Relaxed structures: P-4m2 CdZnTe2(001) [zincblende (100)] on Fm-3m MgO(100)

4 cells of CdZnTe2(001) on 9 of MgO(100), with [010] along [011]; the film is strained by +0.2% and +0.2% in the plane and −0.2% along its normal. The learned potential PET-MAD placed the film on the substrate, for up to three pairs of terminations. DFT then relaxed up to 6 Å on each side of the interface, with the rest of the substrate held and the rest of the film rigid, and the same atoms of each slab alone.

The interface (16 Cd, 81 Mg, 81 O, 32 Te and 16 Zn atoms), relaxed in r2SCAN+rVV10:
226
Lattice="8.8772 0 0 0 8.8772 0 0 0 56" pbc="T T F"
Mg 2.956 0 6.71
Mg 5.915 0 6.71
Mg 8.875 0 6.71
O 1.477 1.479 6.694
O 4.436 1.479 6.694
O 7.396 1.479 6.694
Mg 2.956 2.959 6.71
Mg 5.915 2.959 6.71
Mg 8.875 2.959 6.71
O 1.477 4.438 6.694
O 4.436 4.438 6.694
O 7.396 4.438 6.694
Mg 2.956 5.918 6.71
Mg 5.915 5.918 6.71
Mg 8.875 5.918 6.71
O 1.477 7.397 6.694
O 4.436 7.397 6.694
O 7.396 7.397 6.694
O 2.956 -0.001 8.817
O 5.915 -0.001 8.817
O 8.874 -0.001 8.817
Mg 1.477 1.479 8.798
Mg 4.436 1.479 8.798
Mg 7.395 1.479 8.798
O 2.956 2.958 8.817
O 5.915 2.958 8.817
O 8.874 2.958 8.817
Mg 1.477 4.439 8.798
Mg 4.436 4.439 8.798
Mg 7.395 4.439 8.798
O 2.956 5.918 8.817
O 5.915 5.918 8.817
O 8.874 5.918 8.817
Mg 1.477 7.397 8.798
Mg 4.436 7.397 8.798
Mg 7.395 7.397 8.798
Mg 2.957 0 10.892
Mg 5.916 0 10.892
Mg 8.875 0 10.892
O 1.478 1.479 10.91
O 4.437 1.479 10.91
O 7.396 1.479 10.91
Mg 2.957 2.959 10.892
Mg 5.916 2.959 10.892
Mg 8.875 2.959 10.892
O 1.478 4.438 10.91
O 4.437 4.438 10.91
O 7.396 4.438 10.91
Mg 2.957 5.918 10.892
Mg 5.916 5.918 10.892
Mg 8.875 5.918 10.892
O 1.478 7.397 10.91
O 4.437 7.397 10.91
O 7.396 7.397 10.91
O 0 0 12.992
O 2.959 0 12.992
O 5.918 0 12.992
Mg 1.48 1.48 12.992
Mg 4.439 1.48 12.992
Mg 7.398 1.48 12.992
O 0 2.959 12.992
O 2.959 2.959 12.992
O 5.918 2.959 12.992
Mg 1.48 4.439 12.992
Mg 4.439 4.439 12.992
Mg 7.398 4.439 12.992
O 0 5.918 12.992
O 2.959 5.918 12.992
O 5.918 5.918 12.992
Mg 1.48 7.398 12.992
Mg 4.439 7.398 12.992
Mg 7.398 7.398 12.992
Mg 0 0 15.085
Mg 2.959 0 15.085
Mg 5.918 0 15.085
O 1.48 1.48 15.085
O 4.439 1.48 15.085
O 7.398 1.48 15.085
Mg 0 2.959 15.085
Mg 2.959 2.959 15.085
Mg 5.918 2.959 15.085
O 1.48 4.439 15.085
O 4.439 4.439 15.085
O 7.398 4.439 15.085
Mg 0 5.918 15.085
Mg 2.959 5.918 15.085
Mg 5.918 5.918 15.085
O 1.48 7.398 15.085
O 4.439 7.398 15.085
O 7.398 7.398 15.085
O 0 0 17.177
O 2.959 0 17.177
O 5.918 0 17.177
Mg 1.48 1.48 17.177
Mg 4.439 1.48 17.177
Mg 7.398 1.48 17.177
O 0 2.959 17.177
O 2.959 2.959 17.177
O 5.918 2.959 17.177
Mg 1.48 4.439 17.177
Mg 4.439 4.439 17.177
Mg 7.398 4.439 17.177
O 0 5.918 17.177
O 2.959 5.918 17.177
O 5.918 5.918 17.177
Mg 1.48 7.398 17.177
Mg 4.439 7.398 17.177
Mg 7.398 7.398 17.177
Mg 0 0.005 19.273
Mg 2.96 0.001 19.276
Mg 5.918 0.005 19.273
O 1.475 1.479 19.279
O 4.444 1.479 19.279
O 7.398 1.478 19.284
Mg 2.96 2.959 19.276
Mg 5.922 2.959 19.282
Mg 8.874 2.959 19.282
O 1.475 4.439 19.279
O 4.444 4.439 19.279
O 7.398 4.44 19.284
Mg 0 5.913 19.273
Mg 2.96 5.917 19.276
Mg 5.918 5.913 19.273
O 1.474 7.397 19.277
O 4.445 7.398 19.277
O 7.398 7.397 19.27
Mg 7.398 7.397 21.326
O 2.96 0.005 21.356
Mg 1.481 1.484 21.38
Mg 4.439 1.484 21.381
Mg 7.398 1.487 21.403
O 2.96 2.959 21.361
O 5.921 2.959 21.391
O 8.876 2.959 21.39
Mg 1.481 4.434 21.38
Mg 4.439 4.434 21.381
Mg 7.398 4.43 21.403
O 2.96 5.912 21.356
O 5.94 5.931 21.394
O 8.857 5.931 21.392
Mg 1.485 7.397 21.37
Mg 4.435 7.397 21.372
O 5.94 8.863 21.394
O 8.857 8.863 21.392
Mg 2.959 2.959 23.443
O 1.478 7.398 23.431
O 4.442 7.398 23.433
Mg 0.053 0.037 23.473
Mg 5.868 0.036 23.476
O 1.496 1.478 23.478
O 4.424 1.478 23.481
O 7.399 1.457 23.517
Mg 0.008 2.959 23.532
Mg 5.913 2.959 23.534
O 1.496 4.44 23.479
O 4.424 4.439 23.482
O 7.399 4.46 23.518
Mg 0.054 5.881 23.473
Mg 2.96 5.926 23.459
Mg 5.867 5.881 23.476
Mg 2.96 8.869 23.457
O 7.401 7.397 23.782
Zn 7.411 7.386 25.776
Te 0.915 7.377 26.712
Te 5.034 7.379 26.719
Te 0.533 2.941 26.805
Te 5.464 2.942 26.808
Zn 2.998 2.941 26.881
Cd 0.719 0.642 28.51
Cd 5.262 0.643 28.513
Cd 0.718 5.237 28.512
Cd 5.262 5.239 28.514
Te 2.99 0.725 30.205
Te 2.989 5.155 30.206
Te 7.43 0.713 30.271
Te 7.429 5.168 30.273
Zn 2.99 2.94 31.696
Zn 7.428 2.94 31.696
Zn 2.99 7.379 31.696
Zn 7.428 7.379 31.696
Te 0.77 2.94 33.156
Te 5.209 2.94 33.156
Te 0.77 7.379 33.156
Te 5.209 7.379 33.156
Cd 0.77 0.721 34.88
Cd 5.209 0.721 34.88
Cd 0.77 5.159 34.88
Cd 5.209 5.159 34.88
Te 2.99 0.721 36.605
Te 7.428 0.721 36.605
Te 2.99 5.159 36.605
Te 7.428 5.159 36.605
Zn 2.99 2.94 38.065
Zn 7.428 2.94 38.065
Zn 2.99 7.379 38.065
Zn 7.428 7.379 38.065
Te 0.77 2.94 39.525
Te 5.209 2.94 39.525
Te 0.77 7.379 39.525
Te 5.209 7.379 39.525
Cd 0.77 0.721 41.249
Cd 5.209 0.721 41.249
Cd 0.77 5.159 41.249
Cd 5.209 5.159 41.249
Te 2.99 0.721 42.974
Te 7.428 0.721 42.974
Te 2.99 5.159 42.974
Te 7.428 5.159 42.974
Zn 2.99 2.94 44.434
Zn 7.428 2.94 44.434
Zn 2.99 7.379 44.434
Zn 7.428 7.379 44.434
Te 0.763 2.939 45.884
Te 5.216 2.938 45.886
Te 0.778 7.376 45.886
Te 5.202 7.378 45.884
Cd 0.778 0.72 47.622
Cd 5.219 0.717 47.625
Cd 0.78 5.156 47.625
Cd 5.217 5.158 47.622
Te 7.438 0.498 49.401
Te 2.996 0.955 49.397
Zn 7.431 2.946 49.4
Te 2.999 4.937 49.401
Te 7.435 5.393 49.397
Zn 2.993 7.384 49.4

The strained slab of P-4m2 CdZnTe2(001) [zincblende (100)] alone (16 Cd, 32 Te and 16 Zn atoms), relaxed in r2SCAN+rVV10:
64
Lattice="8.8772 0 0 0 8.8772 0 0 0 35.84" pbc="T T F"
Te 0.541 2.939 6.589
Zn 2.998 2.94 6.582
Te 5.454 2.938 6.588
Te 1.015 7.377 6.588
Te 4.98 7.377 6.589
Zn 7.436 7.379 6.582
Cd 0.78 0.719 8.361
Cd 5.218 0.72 8.361
Cd 0.78 5.158 8.361
Cd 5.219 5.158 8.361
Te 2.999 0.724 10.092
Te 7.438 0.705 10.092
Te 2.999 5.144 10.092
Te 7.438 5.163 10.092
Zn 2.999 2.933 11.55
Zn 7.438 2.933 11.55
Zn 2.999 7.372 11.55
Zn 7.438 7.372 11.55
Te 0.78 2.933 13.01
Te 5.218 2.933 13.01
Te 0.78 7.372 13.01
Te 5.218 7.372 13.01
Cd 0.78 0.714 14.735
Cd 5.218 0.714 14.735
Cd 0.78 5.153 14.735
Cd 5.218 5.153 14.735
Te 2.999 0.714 16.459
Te 7.438 0.714 16.459
Te 2.999 5.153 16.459
Te 7.438 5.153 16.459
Zn 2.999 2.933 17.919
Zn 7.438 2.933 17.919
Zn 2.999 7.372 17.919
Zn 7.438 7.372 17.919
Te 0.78 2.933 19.379
Te 5.218 2.933 19.379
Te 0.78 7.372 19.379
Te 5.218 7.372 19.379
Cd 0.78 0.714 21.104
Cd 5.218 0.714 21.104
Cd 0.78 5.153 21.104
Cd 5.218 5.153 21.104
Te 2.999 0.714 22.828
Te 7.438 0.714 22.828
Te 2.999 5.153 22.828
Te 7.438 5.153 22.828
Zn 2.999 2.933 24.288
Zn 7.438 2.933 24.288
Zn 2.999 7.372 24.288
Zn 7.438 7.372 24.288
Te 0.773 2.933 25.738
Te 5.226 2.931 25.74
Te 0.787 7.37 25.74
Te 5.212 7.371 25.738
Cd 0.788 0.713 27.476
Cd 5.229 0.711 27.479
Cd 0.79 5.149 27.479
Cd 5.227 5.152 27.476
Te 7.447 0.492 29.256
Te 3.006 0.948 29.252
Zn 7.441 2.939 29.254
Te 3.009 4.931 29.256
Te 7.444 5.387 29.252
Zn 3.003 7.378 29.254
